Relaxed structures from a DFT study of F on O's site in amorphous InGaZnO4 (cooled at 3 K/ps)

They can include metastable forms and reference structures, such as a clean host or a free molecule. Learned potentials proposed many of the starting structures, and made any amorphous part.

A periodic cell (FGa24In24O95Zn24, charge +1), relaxed in r2SCAN:
168
Lattice="12.7568 0 0 0 12.7568 0 0 0 12.7568" pbc="T T T"
O 12.379 8.274 0.148
Zn 2.569 10.701 0.077
O 9.671 1.164 0.166
O 5.008 3.972 0.336
O 4.783 10.396 0.332
O 2.511 8.656 0.41
Ga 8.593 9.037 0.399
O 9.878 10.495 0.415
O 1.657 5.395 0.619
O 5.211 7.388 0.559
O 5.184 0.777 0.749
O 9.53 7.457 0.698
Zn 12.521 4.737 0.933
Ga 4.232 8.786 1.094
In 11.903 10.157 1.178
Zn 5.245 5.645 1.256
In 6.255 11.68 1.266
Zn 5.799 2.554 1.411
O 11.872 2.972 1.366
O 2.479 2.324 1.475
Ga 8.416 4.394 1.463
In 1.153 7.406 1.473
Zn 12.725 0.942 1.715
O 2.382 11.849 1.748
O 7.127 5.594 1.816
O 7.673 2.763 1.938
O 7.672 9.728 1.873
Zn 9.01 1.27 1.971
Zn 2.517 4.28 2.029
O 12.211 6.192 2.197
O 11.525 12.071 2.219
O 7.917 12.473 2.384
In 3.625 0.75 2.497
O 9.804 4.807 2.547
O 0.56 9.263 2.593
In 9.356 10.972 2.645
In 10.278 6.944 2.724
O 10.644 9.251 2.792
O 4.139 5.25 2.881
O 3.82 9.028 2.93
O 5.103 12.019 3.059
O 4.957 2.331 3.16
In 11.185 3.276 3.327
O 2.044 6.848 3.291
In 2.005 10.563 3.336
O 12.656 1.389 3.587
O 1.322 3.897 3.564
Ga 7.089 6.09 3.606
Zn 7.218 8.781 3.566
O 9.63 1.957 3.742
Ga 3.868 7.16 3.663
O 5.774 7.372 3.71
O 8.496 7.276 3.8
Zn 7.78 2.823 3.988
Ga 4.77 3.905 4.014
Ga 12.047 9.285 4.058
Zn 4.838 10.324 4.094
Zn 6.764 12.411 4.056
Ga 11.758 12.465 4.141
In 0.512 5.746 4.271
O 6.6 4.41 4.393
O 2.648 0.965 4.466
Ga 1.34 2.307 4.492
O 11.925 7.394 4.519
O 6.737 10.428 4.541
O 0.155 10.999 4.528
O 9.942 11.769 4.498
O 11.669 4.479 4.9
O 7.36 1.205 5.008
O 3.151 10.671 5.086
O 3.613 3.916 5.448
O 3.652 7.127 5.507
In 9.378 0.833 5.689
O 11.112 9.472 5.71
O 11.445 0.604 5.818
O 8.756 3.49 6.231
Zn 10.331 4.768 6.187
Ga 3.092 5.534 6.239
Ga 11.169 7.695 6.176
In 3.014 12.51 6.211
O 0.916 2.514 6.3
Zn 9.653 10.631 6.311
Zn 6.965 4.409 6.412
O 9.747 6.591 6.381
O 1.264 5.672 6.457
O 6.942 6.303 6.54
O 5.223 12.25 6.507
Zn 6.284 1.144 6.574
O 1.087 8.865 6.584
O 5.175 9.053 6.736
In 6.641 10.476 6.704
Zn 5.279 7.173 6.801
In 3.121 9.17 6.755
O 8.331 9.221 6.796
O 8.242 12.023 6.772
In 12.701 10.544 6.867
Ga 12.746 1.059 7.009
Ga 8.257 7.427 7.035
O 1.065 12.314 6.986
Zn 3.832 2.814 7.062
O 5.842 2.988 7.147
Zn 0.687 4.034 7.55
O 4.38 5.575 7.572
O 10.921 11.143 7.803
O 3.437 1.097 7.946
O 11.749 7.649 7.894
O 9.757 1.358 7.963
Ga 9.281 3.142 7.997
O 10.772 4.185 8.115
O 3.23 10.984 8.094
In 0.947 7.148 8.18
O 2.911 7.779 8.341
O 2.582 3.663 8.401
O 6.562 0.951 8.633
O 12.601 1.625 8.747
In 4.875 12.295 8.655
In 8.271 12.409 8.818
O 8.38 7.48 8.94
Ga 6.394 2.757 8.987
O 6.665 10.827 8.965
O 7.957 3.761 9.125
Ga 3.799 4.898 9.141
Zn 10.366 7.526 9.147
O 0.299 5.124 9.166
O 0.284 10.312 9.266
Ga 1.989 11.096 9.424
In 2.064 1.911 9.544
Ga 11.079 10.611 9.546
Ga 10.904 1.277 9.562
Zn 8.034 9.278 9.649
O 5.057 3.725 9.788
Ga 11.402 4.564 9.916
Zn 8.196 5.626 9.943
O 9.224 10.824 9.972
O 1.628 12.696 10.249
O 10.107 5.943 10.301
O 9.073 0.828 10.356
O 1.184 7.372 10.431
In 3.286 7.994 10.38
O 5.218 8.578 10.517
O 11.077 8.863 10.489
O 10.915 2.852 10.618
O 3.405 5.823 10.646
O 11.372 12.356 10.58
O 4.822 12.218 10.705
O 2.504 10.006 10.862
O 1.312 3.223 11.143
In 0.437 9.145 11.131
In 1.387 5.328 11.187
O 6.766 5.598 11.195
In 5.881 10.437 11.161
O 3.432 1.773 11.315
O 6.489 2.278 11.307
Ga 0.255 12.47 11.434
Ga 5.755 4.093 11.465
Zn 8.397 2.115 11.645
O 7.616 8.873 11.612
Ga 5.053 1.006 11.68
Zn 6.252 7.38 11.669
O 12.056 5.263 11.821
In 9.309 12.039 11.838
In 10.922 7.032 11.988
O 7.245 11.739 12.171
Zn 11.249 2.361 12.431
O 0.413 10.913 12.405
Ga 2.058 2.208 12.479
F 8.849 3.972 12.456
O 0.397 1.109 12.609

A periodic cell (FGa24In24O95Zn24, charge +1), relaxed in HSE06:
168
Lattice="12.7568 0 0 0 12.7568 0 0 0 12.7568" pbc="T T T"
O 12.389 8.277 0.142
Zn 2.551 10.69 0.102
O 9.659 1.155 0.159
O 5.033 3.976 0.32
O 4.798 10.397 0.348
O 2.508 8.668 0.447
Ga 8.601 9.045 0.399
O 9.887 10.5 0.406
O 1.645 5.404 0.62
O 5.197 7.389 0.564
O 5.188 0.781 0.74
O 9.55 7.47 0.677
Zn 12.506 4.75 0.93
Ga 4.233 8.792 1.104
In 11.907 10.149 1.173
Zn 5.24 5.644 1.253
In 6.252 11.7 1.261
Zn 5.79 2.556 1.415
O 11.862 2.978 1.37
O 2.487 2.319 1.467
Ga 8.407 4.381 1.461
In 1.152 7.409 1.481
Zn 12.711 0.942 1.716
O 7.127 5.586 1.804
O 2.394 11.845 1.78
O 7.705 9.721 1.886
Zn 8.991 1.269 1.971
O 7.667 2.763 1.96
Zn 2.506 4.282 2.031
O 12.202 6.208 2.198
O 11.526 12.058 2.217
O 7.925 12.454 2.377
In 3.623 0.756 2.511
O 9.806 4.806 2.517
O 0.56 9.268 2.591
In 9.373 10.969 2.629
In 10.267 6.94 2.694
O 10.651 9.246 2.78
O 4.138 5.253 2.88
O 3.824 9.025 2.94
O 5.114 12.039 3.051
O 4.939 2.344 3.157
In 11.168 3.279 3.319
O 2.043 6.838 3.287
In 1.994 10.561 3.347
O 12.651 1.382 3.589
O 1.323 3.898 3.574
Ga 7.086 6.088 3.583
Zn 7.222 8.777 3.571
O 9.639 1.953 3.744
Ga 3.868 7.162 3.668
O 5.778 7.367 3.704
O 8.502 7.257 3.779
Zn 7.793 2.822 4.015
Ga 4.77 3.914 4.014
Ga 12.043 9.279 4.049
Zn 4.823 10.349 4.086
Zn 6.786 12.393 4.052
Ga 11.756 12.457 4.136
In 0.506 5.744 4.262
O 6.599 4.42 4.392
O 2.65 0.976 4.475
Ga 1.328 2.304 4.49
O 11.951 7.401 4.526
O 0.149 10.992 4.519
O 9.94 11.76 4.484
O 6.716 10.422 4.552
O 11.655 4.491 4.872
O 7.38 1.188 5.018
O 3.14 10.685 5.088
O 3.626 3.93 5.453
O 3.658 7.125 5.505
In 9.384 0.798 5.684
O 11.121 9.468 5.703
O 11.44 0.585 5.817
O 8.75 3.515 6.227
Zn 10.33 4.78 6.183
Ga 3.092 5.54 6.234
Ga 11.182 7.696 6.17
In 3.01 12.517 6.215
O 0.893 2.515 6.291
Zn 9.652 10.61 6.319
Zn 6.96 4.422 6.413
O 9.752 6.608 6.377
O 1.269 5.675 6.459
O 5.219 12.245 6.52
Zn 6.294 1.132 6.579
O 6.932 6.31 6.603
O 1.1 8.894 6.61
In 6.633 10.471 6.708
Zn 5.263 7.177 6.822
O 5.162 9.063 6.772
In 3.121 9.195 6.773
O 8.31 9.214 6.757
O 8.249 12.013 6.785
In 12.703 10.553 6.853
Ga 12.742 1.057 7.002
Ga 8.262 7.431 7.04
O 1.061 12.315 6.962
Zn 3.836 2.819 7.066
O 5.843 2.98 7.143
Zn 0.703 4.037 7.552
O 4.35 5.577 7.588
O 10.934 11.11 7.801
O 3.435 1.09 7.943
O 11.769 7.623 7.88
O 9.756 1.363 7.957
Ga 9.279 3.143 7.981
O 10.766 4.184 8.11
O 3.223 10.996 8.111
In 0.957 7.147 8.18
O 2.905 7.791 8.337
O 2.581 3.641 8.414
O 6.561 0.95 8.633
O 12.602 1.609 8.741
In 4.874 12.296 8.653
In 8.259 12.401 8.821
O 8.409 7.502 8.936
Ga 6.394 2.758 8.976
O 6.671 10.828 8.968
O 7.956 3.756 9.111
Zn 10.392 7.522 9.143
Ga 3.791 4.881 9.15
O 0.298 5.123 9.173
O 0.283 10.326 9.295
Ga 1.99 11.092 9.444
Ga 10.903 1.278 9.553
In 2.065 1.901 9.551
Ga 11.089 10.617 9.551
Zn 8.037 9.283 9.673
O 5.065 3.726 9.788
Ga 11.4 4.561 9.908
Zn 8.205 5.634 9.933
O 9.235 10.83 9.972
O 9.074 0.811 10.345
O 10.118 5.944 10.3
O 1.624 12.696 10.254
O 1.187 7.378 10.427
In 3.285 7.991 10.361
O 5.201 8.593 10.539
O 11.088 8.86 10.487
O 10.919 2.849 10.612
O 3.38 5.828 10.631
O 11.373 12.363 10.577
O 4.847 12.224 10.696
O 2.499 9.993 10.87
O 1.331 3.228 11.145
In 0.442 9.145 11.13
In 1.378 5.332 11.19
O 6.765 5.61 11.174
In 5.871 10.441 11.175
O 3.423 1.753 11.313
O 6.488 2.275 11.3
Ga 0.25 12.467 11.432
Ga 5.781 4.094 11.455
Zn 8.396 2.103 11.624
O 7.611 8.879 11.623
Ga 5.051 1.012 11.675
Zn 6.243 7.387 11.679
O 12.056 5.277 11.819
In 9.303 12.035 11.832
In 10.936 7.043 11.976
O 7.251 11.719 12.181
Zn 11.241 2.347 12.433
O 0.41 10.913 12.407
Ga 2.056 2.202 12.477
F 8.821 3.959 12.455
O 0.393 1.106 12.607

A periodic cell (FGa24In24O95Zn24, charge -1), relaxed in r2SCAN:
168
Lattice="12.7568 0 0 0 12.7568 0 0 0 12.7568" pbc="T T T"
Zn 2.521 10.618 0.041
O 9.661 1.128 0.125
O 12.425 8.262 0.199
O 5.203 3.929 0.275
O 4.882 10.36 0.287
O 2.601 8.592 0.386
O 9.899 10.481 0.425
Ga 8.671 8.967 0.497
O 1.666 5.369 0.594
O 5.296 7.362 0.585
O 5.265 0.794 0.715
O 9.623 7.458 0.849
Zn 12.607 4.654 0.968
Ga 4.312 8.78 1.072
Zn 5.364 5.592 1.223
In 11.912 10.06 1.178
In 6.31 11.649 1.21
O 2.513 2.335 1.431
Zn 5.978 2.558 1.422
O 11.798 2.934 1.406
In 1.144 7.386 1.433
Ga 8.653 4.468 1.496
Zn 12.655 0.932 1.694
O 2.431 11.811 1.684
O 7.213 5.556 1.847
O 7.707 9.743 1.904
Zn 9.052 1.29 1.965
O 7.831 2.837 1.984
Zn 2.592 4.292 2.006
O 11.535 12.05 2.221
O 12.206 6.064 2.269
O 7.947 12.484 2.348
In 3.685 0.76 2.413
O 0.602 9.229 2.637
In 9.395 10.992 2.64
O 4.199 5.242 2.837
In 10.308 6.921 2.855
O 3.867 9.031 2.908
O 10.674 9.263 2.853
O 5.135 12.029 3.004
O 4.998 2.35 3.102
O 9.648 4.763 3.099
O 2.089 6.82 3.24
In 2.04 10.56 3.296
In 11.234 3.269 3.417
O 1.369 3.883 3.519
O 12.732 1.367 3.569
Ga 7.149 6.101 3.593
Ga 3.916 7.158 3.637
Zn 7.239 8.817 3.624
O 9.749 1.854 3.747
O 5.813 7.373 3.72
O 8.5 7.335 3.863
Ga 4.841 3.908 3.992
Zn 6.774 12.475 4.01
Zn 8.028 2.99 4.074
Ga 12.09 9.284 4.09
Zn 4.861 10.352 4.065
Ga 11.79 12.469 4.131
In 0.563 5.729 4.254
O 2.717 0.96 4.395
Ga 1.412 2.296 4.445
O 6.611 4.468 4.449
O 11.958 7.372 4.537
O 6.742 10.485 4.535
O 0.184 11.004 4.526
O 9.986 11.727 4.512
O 7.407 1.258 4.967
O 11.831 4.395 5.025
O 3.163 10.664 5.054
O 3.638 3.919 5.404
O 3.691 7.122 5.487
In 9.39 0.767 5.672
O 11.474 0.652 5.772
O 11.18 9.441 5.766
O 8.75 3.538 6.128
Zn 10.348 4.78 6.122
Ga 3.147 5.529 6.212
Ga 11.224 7.662 6.215
In 3.038 12.523 6.155
O 1.031 2.489 6.272
O 9.768 6.592 6.315
Zn 9.675 10.598 6.287
O 1.322 5.678 6.449
O 5.193 12.284 6.426
Zn 6.263 1.177 6.486
Zn 6.931 4.441 6.461
O 1.112 8.847 6.553
O 5.19 9.051 6.687
In 3.146 9.183 6.738
O 8.333 9.208 6.673
In 6.648 10.478 6.699
O 8.252 11.99 6.737
O 6.975 6.299 6.847
Zn 5.297 7.185 6.893
In -0.001 10.558 6.854
O 1.095 12.333 6.916
Ga 0.023 1.073 6.957
Zn 3.801 2.819 7.04
O 5.787 2.996 7.115
Ga 8.341 7.456 7.073
Zn 0.729 4.032 7.495
O 4.363 5.587 7.597
O 10.957 11.257 7.718
O 3.418 1.097 7.931
O 9.726 1.351 7.888
Ga 9.245 3.126 7.897
O 11.796 7.507 7.921
O 10.745 4.145 8.058
In 1.025 7.156 8.147
O 3.205 10.976 8.076
O 2.604 3.662 8.41
O 2.957 7.842 8.369
O 6.544 0.95 8.505
In 4.847 12.307 8.616
O 12.585 1.623 8.69
In 8.19 12.382 8.779
O 8.605 7.469 8.947
O 6.536 10.941 8.874
Ga 6.331 2.713 8.975
O 7.887 3.759 8.959
O 0.282 5.056 9.135
Ga 3.819 4.896 9.187
O 0.286 10.276 9.187
Zn 10.614 7.314 9.373
Ga 11.102 10.688 9.438
Ga 1.982 11.043 9.431
Ga 10.878 1.238 9.486
In 2.054 1.891 9.52
Zn 8.122 5.631 9.686
O 5.097 3.77 9.825
Ga 11.412 4.435 9.848
O 9.21 10.87 9.91
Zn 8.664 9.047 10.045
O 1.588 12.668 10.2
O 9.083 0.77 10.28
O 10.036 5.714 10.321
O 10.954 9.012 10.335
O 1.113 7.361 10.37
In 3.237 8.008 10.449
O 5.189 8.592 10.531
O 11.384 12.351 10.532
O 10.907 2.768 10.579
O 3.311 5.85 10.635
O 4.765 12.159 10.683
O 2.418 9.966 10.877
O 6.725 5.715 10.97
In 5.964 10.434 11.036
O 6.407 2.089 11.075
O 1.318 3.207 11.103
In 0.229 9.05 11.124
In 1.303 5.325 11.154
O 3.373 1.69 11.302
Ga 6.048 4.056 11.444
Ga 0.254 12.453 11.426
Ga 5.004 0.953 11.645
Zn 8.287 1.903 11.6
Zn 6.239 7.403 11.649
O 7.692 8.828 11.699
O 12.025 5.025 11.837
In 9.364 11.993 11.803
F 8.026 3.766 12.04
O 7.288 11.74 12.096
Zn 11.238 2.351 12.411
O 0.362 10.893 12.375
Ga 2.036 2.205 12.455
In 10.087 5.696 12.455
O 0.363 1.112 12.591

A periodic cell (FGa24In24O95Zn24, charge -1), relaxed in HSE06:
168
Lattice="12.7568 0 0 0 12.7568 0 0 0 12.7568" pbc="T T T"
O 9.65 1.119 0.113
Zn 2.47 10.605 0.067
O 12.456 8.281 0.197
O 5.215 3.941 0.263
O 4.923 10.357 0.304
O 2.6 8.616 0.428
O 9.912 10.483 0.412
Ga 8.688 8.965 0.504
O 1.657 5.382 0.592
O 5.276 7.364 0.582
O 5.268 0.797 0.708
O 9.643 7.451 0.833
Zn 12.598 4.667 0.972
Ga 4.319 8.793 1.081
Zn 5.363 5.598 1.226
In 11.916 10.056 1.174
In 6.313 11.671 1.204
O 2.521 2.329 1.425
Zn 5.966 2.568 1.42
O 11.79 2.937 1.414
In 1.151 7.392 1.44
Ga 8.649 4.467 1.493
Zn 12.641 0.939 1.698
O 2.442 11.807 1.717
O 7.213 5.553 1.845
O 7.748 9.737 1.919
Zn 9.036 1.291 1.96
O 7.828 2.84 1.986
Zn 2.585 4.294 2.003
O 11.531 12.044 2.223
O 12.207 6.081 2.27
O 7.957 12.467 2.34
In 3.688 0.765 2.426
O 0.604 9.239 2.639
In 9.414 10.992 2.627
O 4.196 5.246 2.837
In 10.306 6.915 2.833
O 10.683 9.265 2.838
O 3.876 9.031 2.918
O 5.148 12.047 2.996
O 4.986 2.364 3.098
O 9.654 4.767 3.078
O 2.087 6.82 3.242
In 2.031 10.559 3.31
In 11.21 3.271 3.413
O 1.377 3.888 3.527
O 12.727 1.363 3.574
Ga 7.151 6.099 3.584
Ga 3.918 7.164 3.642
Zn 7.245 8.811 3.623
O 9.748 1.851 3.749
O 5.819 7.368 3.714
O 8.51 7.32 3.845
Ga 4.837 3.919 3.991
Zn 6.798 12.452 4.009
Zn 8.021 2.976 4.083
Ga 12.085 9.281 4.081
Zn 4.85 10.376 4.059
Ga 11.786 12.464 4.13
In 0.557 5.729 4.239
O 2.718 0.975 4.403
Ga 1.4 2.297 4.444
O 6.608 4.472 4.447
O 11.968 7.376 4.535
O 6.727 10.475 4.546
O 0.176 10.999 4.521
O 9.981 11.719 4.504
O 7.422 1.238 4.98
O 11.819 4.408 4.995
O 3.154 10.681 5.057
O 3.651 3.931 5.411
O 3.701 7.119 5.485
In 9.395 0.742 5.673
O 11.468 0.636 5.772
O 11.189 9.436 5.761
O 8.745 3.553 6.126
Zn 10.349 4.786 6.124
Ga 3.147 5.537 6.208
Ga 11.227 7.661 6.205
In 3.035 12.537 6.154
O 1.007 2.494 6.264
O 9.769 6.602 6.316
Zn 9.673 10.581 6.292
O 5.182 12.282 6.436
Zn 6.271 1.165 6.495
Zn 6.928 4.449 6.459
O 1.328 5.686 6.453
O 1.129 8.877 6.579
O 5.182 9.06 6.714
O 8.318 9.2 6.666
In 6.645 10.472 6.704
In 3.151 9.217 6.758
In 0 10.567 6.843
O 8.254 11.98 6.75
O 6.969 6.306 6.874
Zn 5.286 7.187 6.906
O 1.094 12.335 6.891
Ga 0.02 1.072 6.95
Zn 3.809 2.827 7.049
O 5.792 2.99 7.117
Ga 8.342 7.455 7.082
Zn 0.748 4.04 7.501
O 4.338 5.59 7.609
O 10.967 11.232 7.715
O 3.414 1.093 7.931
O 9.725 1.355 7.879
Ga 9.24 3.123 7.884
O 11.815 7.476 7.899
O 10.735 4.14 8.053
In 1.037 7.174 8.134
O 3.197 10.986 8.097
O 2.604 3.645 8.423
O 2.957 7.855 8.362
O 6.541 0.947 8.511
In 4.844 12.305 8.615
O 12.583 1.602 8.685
In 8.174 12.367 8.785
O 7.887 3.753 8.95
O 8.629 7.471 8.946
O 6.528 10.944 8.872
Ga 6.332 2.712 8.973
O 0.273 5.043 9.149
Ga 3.81 4.886 9.193
O 0.283 10.287 9.205
Zn 10.632 7.302 9.355
Ga 11.106 10.691 9.439
Ga 10.873 1.234 9.475
In 2.056 1.882 9.527
Ga 1.978 11.04 9.451
Zn 8.129 5.63 9.687
O 5.105 3.777 9.821
Ga 11.404 4.421 9.839
O 9.216 10.87 9.909
Zn 8.697 9.036 10.075
O 1.581 12.668 10.207
O 9.08 0.754 10.265
O 10.046 5.708 10.322
O 10.96 9.006 10.32
O 1.109 7.365 10.355
In 3.236 8.007 10.426
O 11.38 12.353 10.529
O 10.908 2.758 10.572
O 3.284 5.857 10.619
O 5.175 8.607 10.554
O 4.781 12.163 10.676
O 2.406 9.948 10.884
O 6.727 5.723 10.966
In 5.956 10.439 11.048
O 6.399 2.09 11.066
O 1.339 3.209 11.106
In 0.229 9.047 11.116
In 1.287 5.324 11.15
O 3.366 1.671 11.302
Ga 6.056 4.064 11.436
Ga 0.243 12.457 11.424
Ga 5.002 0.955 11.642
Zn 8.283 1.896 11.574
Zn 6.239 7.411 11.656
O 7.704 8.824 11.713
O 12.02 5.02 11.844
In 9.358 11.988 11.795
F 8.025 3.758 12.018
O 7.293 11.729 12.097
Zn 11.224 2.35 12.414
In 10.082 5.68 12.446
O 0.357 10.9 12.375
Ga 2.036 2.196 12.454
O 0.361 1.111 12.593
